Relaxed structures: P63/mcm Zr5Al3C(10-10) on P6/mmm YB2(10-11)

2 cells of Zr5Al3C(10-10) on 6 of YB2(10-11), with [1-21-3] along [1-210]; the film is strained by +4.0% and −2.1% in the plane and −0.8% along its normal. The learned potential PET-MAD placed the film on the substrate, for up to three pairs of terminations. DFT then relaxed up to 6 Å on each side of the interface, with the rest of the substrate held and the rest of the film rigid, and the same atoms of each slab alone.

The interface (24 Al, 72 B, 8 C, 36 Y and 40 Zr atoms), relaxed in r2SCAN+rVV10:
180
Lattice="-9.8873 0 0 -3.2958 -9.6013 0 0 0 40.32" pbc="T T F"
Y -11.535 -8.563 6.936
Y -8.239 -8.563 6.936
Y -4.943 -8.563 6.936
Y -9.887 -3.763 6.936
Y -6.591 -3.763 6.936
Y -3.295 -3.763 6.936
B -9.885 -6.433 6.976
B -6.589 -6.433 6.976
B -3.293 -6.433 6.976
B -8.237 -1.632 6.976
B -4.941 -1.632 6.976
B -1.645 -1.632 6.976
B -11.534 -5.883 7.442
B -8.238 -5.883 7.442
B -4.942 -5.883 7.442
B -9.886 -1.083 7.442
B -6.59 -1.083 7.442
B -3.295 -1.083 7.442
B -9.887 -9.447 8.983
B -6.591 -9.447 8.983
B -3.296 -9.447 8.983
B -8.239 -4.646 8.983
B -4.944 -4.646 8.983
B -1.648 -4.646 8.983
Y -9.888 -6.806 9.421
Y -6.592 -6.806 9.421
Y -3.296 -6.806 9.421
Y -8.24 -2.006 9.421
Y -4.944 -2.006 9.421
Y -1.648 -2.006 9.421
B -11.536 -8.908 9.708
B -8.241 -8.908 9.708
B -4.945 -8.908 9.708
B -9.888 -4.107 9.708
B -6.593 -4.107 9.708
B -3.297 -4.107 9.708
B -11.534 -7.781 11.289
B -8.238 -7.781 11.289
B -4.942 -7.781 11.289
B -9.886 -2.981 11.289
B -6.59 -2.981 11.289
B -3.295 -2.981 11.289
Y -11.535 -5.091 11.662
Y -8.239 -5.091 11.662
Y -4.944 -5.091 11.662
Y -9.887 -0.29 11.662
Y -6.592 -0.29 11.662
Y -3.296 -0.29 11.662
B -9.887 -7.208 12.044
B -6.592 -7.208 12.044
B -3.296 -7.208 12.044
B -8.239 -2.408 12.044
B -4.944 -2.408 12.044
B -1.648 -2.408 12.044
B -9.887 -6.077 13.574
B -6.592 -6.077 13.574
B -3.296 -6.077 13.574
B -8.239 -1.276 13.574
B -4.944 -1.276 13.574
B -1.648 -1.276 13.574
Y -11.535 -8.195 13.957
Y -8.239 -8.195 13.957
Y -4.944 -8.195 13.957
Y -9.887 -3.394 13.957
Y -6.592 -3.394 13.957
Y -3.296 -3.394 13.957
B -11.534 -5.521 14.336
B -8.242 -5.516 14.336
B -4.939 -5.516 14.334
B -9.882 -0.714 14.331
B -6.597 -0.714 14.326
B -3.299 -0.714 14.329
B -6.6 -9.184 15.834
B -9.901 -9.187 15.869
B -3.296 -9.186 15.878
B -8.229 -4.386 15.877
B -4.928 -4.387 15.874
B -1.639 -4.392 15.864
Y -6.609 -6.482 16.222
Y -4.926 -1.7 16.241
Y -1.61 -1.695 16.216
Y -9.916 -6.493 16.253
Y -3.318 -6.497 16.27
Y -8.21 -1.696 16.254
B -11.568 -8.643 16.637
B -8.288 -8.636 16.611
B -4.955 -8.638 16.613
B -3.259 -3.85 16.63
B -9.843 -3.839 16.624
B -6.556 -3.832 16.643
B -11.588 -7.535 18.103
B -8.298 -7.513 18.101
B -5.007 -7.502 18.073
B -9.828 -2.683 18.055
B -6.544 -2.701 18.094
B -3.203 -2.72 18.112
Y -6.572 -9.571 18.46
Y -11.538 -4.834 18.56
Y -4.937 -4.811 18.603
Y -8.217 -4.748 18.635
Y -6.563 -0.027 18.601
Y -0.029 -0.022 18.637
B -6.738 -6.972 18.675
B -1.566 -2.205 18.728
B -9.997 -7.003 18.845
B -8.171 -2.105 18.805
B -4.731 -2.106 18.781
B -3.398 -6.954 18.857
Al -11.629 -7.701 20.413
Al -5.605 -7.542 20.35
Al -5.96 -2.698 20.366
Al -9.813 -2.64 20.362
Zr -8.539 -7.435 20.726
Zr -2.826 -2.721 20.741
Zr -4.328 -0.45 21.327
Zr -10.573 -5.213 21.427
Zr -7.672 -0.995 21.8
Zr -4.044 -9.357 21.924
Zr -3.981 -5.842 21.86
Zr -7.356 -4.553 21.965
Zr -5.164 -2.864 23.326
Al -9.001 -8.987 23.41
Zr -11.671 -7.674 23.406
C -4.054 -7.557 23.404
Zr -6.34 -7.427 23.395
C -5.705 -5.162 23.353
Al -2.396 -4.154 23.402
C -7.469 -2.769 23.397
Zr -9.741 -2.652 23.406
Al -2.6 -1.284 23.409
C -9.071 -0.35 23.427
Al -9.071 -6.172 23.48
Zr -4.049 -9.313 25.015
Zr -4.182 -5.802 25.006
Zr -7.311 -4.51 25.037
Zr -7.499 -1.003 24.989
Zr -10.71 -5.162 25.712
Zr -4.118 -0.361 25.712
Zr -9.056 -7.556 25.862
Zr -2.464 -2.755 25.862
Al -11.885 -7.75 26.284
Al -6.231 -7.379 26.284
Al -5.294 -2.949 26.284
Al -9.527 -2.578 26.284
Al -8.591 -5.337 27.666
Al -2.941 -4.971 27.663
Al -2 -0.536 27.666
Al -6.237 -0.171 27.663
Zr -5.767 -5.161 28.087
Zr -9.063 -0.36 28.087
Zr -4.113 -7.554 28.236
Zr -7.409 -2.754 28.236
Zr -7.495 -8.224 28.932
Zr -10.623 -6.894 28.93
Zr -10.791 -3.424 28.932
Zr -4.031 -2.093 28.93
Al -12.481 -8.409 30.514
C -9.062 -7.561 30.521
Al -5.642 -6.709 30.515
Zr -8.399 -5.287 30.538
C -10.71 -5.158 30.506
Zr -3.132 -5.036 30.539
Al -5.889 -3.608 30.514
C -2.47 -2.76 30.521
Al -8.938 -1.909 30.515
Zr -1.808 -0.486 30.538
C -4.119 -0.357 30.506
Zr -6.428 -0.235 30.539
Zr -7.495 -8.217 32.07
Zr -10.63 -6.903 32.069
Zr -10.791 -3.416 32.07
Zr -4.039 -2.102 32.069
Zr -4.117 -7.561 32.737
Zr -7.413 -2.76 32.737
Zr -5.762 -5.153 32.92
Zr -9.058 -0.352 32.92
Al -8.628 -5.292 33.41
Al -2.903 -5.028 33.414
Al -2.037 -0.492 33.41
Al -6.198 -0.228 33.414

The strained slab of P63/mcm Zr5Al3C(10-10) alone (24 Al, 8 C and 40 Zr atoms), relaxed in r2SCAN+rVV10:
72
Lattice="-9.8873 0 0 -3.2958 -9.6013 0 0 0 25.92" pbc="T T F"
Al -11.885 -7.652 6.503
Al -6.178 -7.417 6.503
Al -5.293 -2.852 6.504
Al -9.473 -2.618 6.503
Zr -9.028 -7.549 6.962
Zr -2.436 -2.748 6.96
Zr -10.672 -5.143 7.142
Zr -4.079 -0.342 7.14
Zr -4.006 -9.28 7.852
Zr -4.158 -5.807 7.853
Zr -7.301 -4.48 7.852
Zr -7.454 -1.008 7.853
Al -8.902 -9.1 9.402
Zr -11.661 -7.658 9.393
C -4.083 -7.545 9.392
Zr -6.388 -7.434 9.393
Al -9.147 -5.994 9.401
C -5.73 -5.144 9.385
Al -2.311 -4.298 9.402
Zr -5.07 -2.857 9.393
C -7.378 -2.744 9.392
Zr -9.684 -2.633 9.393
Al -2.556 -1.194 9.401
C -9.026 -0.343 9.385
Zr -3.991 -9.287 10.992
Zr -4.173 -5.806 10.992
Zr -7.287 -4.486 10.992
Zr -7.469 -1.006 10.993
Zr -10.675 -5.148 11.703
Zr -4.083 -0.348 11.703
Zr -9.021 -7.542 11.852
Zr -2.429 -2.741 11.852
Al -11.85 -7.736 12.275
Al -6.196 -7.365 12.274
Al -5.259 -2.936 12.275
Al -9.492 -2.565 12.274
Al -8.556 -5.324 13.656
Al -2.906 -4.958 13.654
Al -1.965 -0.523 13.656
Al -6.202 -0.157 13.654
Zr -5.732 -5.147 14.077
Zr -9.028 -0.347 14.077
Zr -4.078 -7.541 14.227
Zr -7.374 -2.74 14.227
Zr -7.46 -8.211 14.922
Zr -10.588 -6.88 14.92
Zr -10.756 -3.41 14.922
Zr -3.996 -2.079 14.92
Al -12.446 -8.396 16.505
C -9.027 -7.548 16.512
Al -5.607 -6.696 16.506
Zr -8.364 -5.273 16.529
C -10.675 -5.145 16.496
Zr -3.097 -5.022 16.529
Al -5.854 -3.595 16.505
C -2.436 -2.747 16.512
Al -8.903 -1.895 16.506
Zr -1.773 -0.473 16.529
C -4.084 -0.344 16.496
Zr -6.393 -0.222 16.529
Zr -7.46 -8.203 18.061
Zr -10.595 -6.889 18.059
Zr -10.756 -3.403 18.061
Zr -4.004 -2.089 18.059
Zr -4.082 -7.548 18.728
Zr -7.378 -2.747 18.728
Zr -5.727 -5.139 18.91
Zr -9.023 -0.339 18.91
Al -8.593 -5.279 19.4
Al -2.868 -5.015 19.404
Al -2.002 -0.478 19.4
Al -6.163 -0.214 19.404
